Relaxed crystal structures

Lu2NiSn6 (Cmmm), relaxed in PBE:
{"group": "Cmmm", "cell": {"a": 4.345, "b": 22.419, "c": 4.42}, "sites": [["Lu", "4i", 0, 0.179, 0], ["Ni", "2c", 0.5, 0, 0.5], ["Sn", "4i", 0, 0.4295, 0], ["Sn", "4j", 0, 0.0715, 0.5], ["Sn", "4j", 0, 0.296, 0.5]]}

LaNi2Sn2 (P4/nmm), relaxed in PBE:
{"group": "P4/nmm", "origin": 2, "cell": {"a": 4.501, "c": 10.23}, "sites": [["La", "2c", 0.25, 0.25, 0.24], ["Ni", "2a", 0.75, 0.25, 0], ["Sn", "2c", 0.25, 0.25, 0.8766], ["Sn", "2b", 0.75, 0.25, 0.5], ["Ni", "2c", 0.25, 0.25, 0.6277]]}

LaNi2Sn2 (P21/m), relaxed in PBE:
{"group": "P2_1/m", "cell": {"a": 4.551, "b": 4.486, "c": 10.153, "beta": 92.32}, "sites": [["La", "2e", 0.2317, 0.25, 0.2396], ["Ni", "2e", 0.8146, 0.25, 0.0015], ["Sn", "2e", 0.294, 0.25, 0.8807], ["Sn", "2e", 0.7517, 0.25, 0.5004], ["Ni", "2e", 0.2633, 0.25, 0.6283]]}

SmNi3Sn2 (P6/mmm), relaxed in PBE:
{"group": "P6/mmm", "cell": {"a": 9.598, "c": 4.082}, "sites": [["Sm", "1a", 0, 0, 0], ["Sm", "2d", "1/3", "2/3", 0.5], ["Ni", "6l", 0.1856, 0.3712, 0], ["Ni", "3f", 0.5, 0, 0], ["Sn", "6k", 0.3223, 0, 0.5]]}

SmNi2Sn2 (P21/m), relaxed in PBE:
{"group": "P2_1/m", "cell": {"a": 4.47, "b": 4.408, "c": 10.111, "beta": 91.98}, "sites": [["Sm", "2e", 0.2327, 0.25, 0.238], ["Ni", "2e", 0.8073, 0.25, 0.0004], ["Sn", "2e", 0.2904, 0.25, 0.8775], ["Sn", "2e", 0.7507, 0.25, 0.501], ["Ni", "2e", 0.2603, 0.25, 0.6291]]}

YNi2Sn2 (P21/m), relaxed in PBE:
{"group": "P2_1/m", "cell": {"a": 4.448, "b": 4.36, "c": 10.098, "beta": 92.48}, "sites": [["Y", "2e", 0.2305, 0.25, 0.2368], ["Ni", "2e", 0.8125, 0.25, -0.0003], ["Sn", "2e", 0.2942, 0.25, 0.8776], ["Sn", "2e", 0.7512, 0.25, 0.5021], ["Ni", "2e", 0.2636, 0.25, 0.6308]]}

TbNi2Sn2 (P21/m), relaxed in PBE:
{"group": "P2_1/m", "cell": {"a": 4.454, "b": 4.367, "c": 10.086, "beta": 92.37}, "sites": [["Tb", "2e", 0.2289, 0.25, 0.2367], ["Ni", "2e", 0.8133, 0.25, -0.0002], ["Sn", "2e", 0.2954, 0.25, 0.8777], ["Sn", "2e", 0.7507, 0.25, 0.5019], ["Ni", "2e", 0.2623, 0.25, 0.6306]]}

SmNi3Sn2 (P-62m), relaxed in PBE:
{"group": "P-62m", "cell": {"a": 9.354, "c": 4.287}, "sites": [["Sm", "1a", 0, 0, 0], ["Sm", "2d", "1/3", "2/3", 0.5], ["Ni", "6j", 0.376, 0.1649, 0], ["Sn", "3f", 0.5342, 0, 0], ["Sn", "3g", 0.2589, 0, 0.5], ["Ni", "3g", 0.7093, 0, 0.5]]}

CaNi2Sn2 (P21/m), relaxed in PBE:
{"group": "P2_1/m", "cell": {"a": 4.559, "b": 4.387, "c": 10.145, "beta": 94.22}, "sites": [["Ca", "2e", 0.2283, 0.25, 0.2413], ["Ni", "2e", 0.8328, 0.25, -0.0003], ["Sn", "2e", 0.3074, 0.25, 0.8855], ["Sn", "2e", 0.7539, 0.25, 0.5027], ["Ni", "2e", 0.2759, 0.25, 0.6332]]}
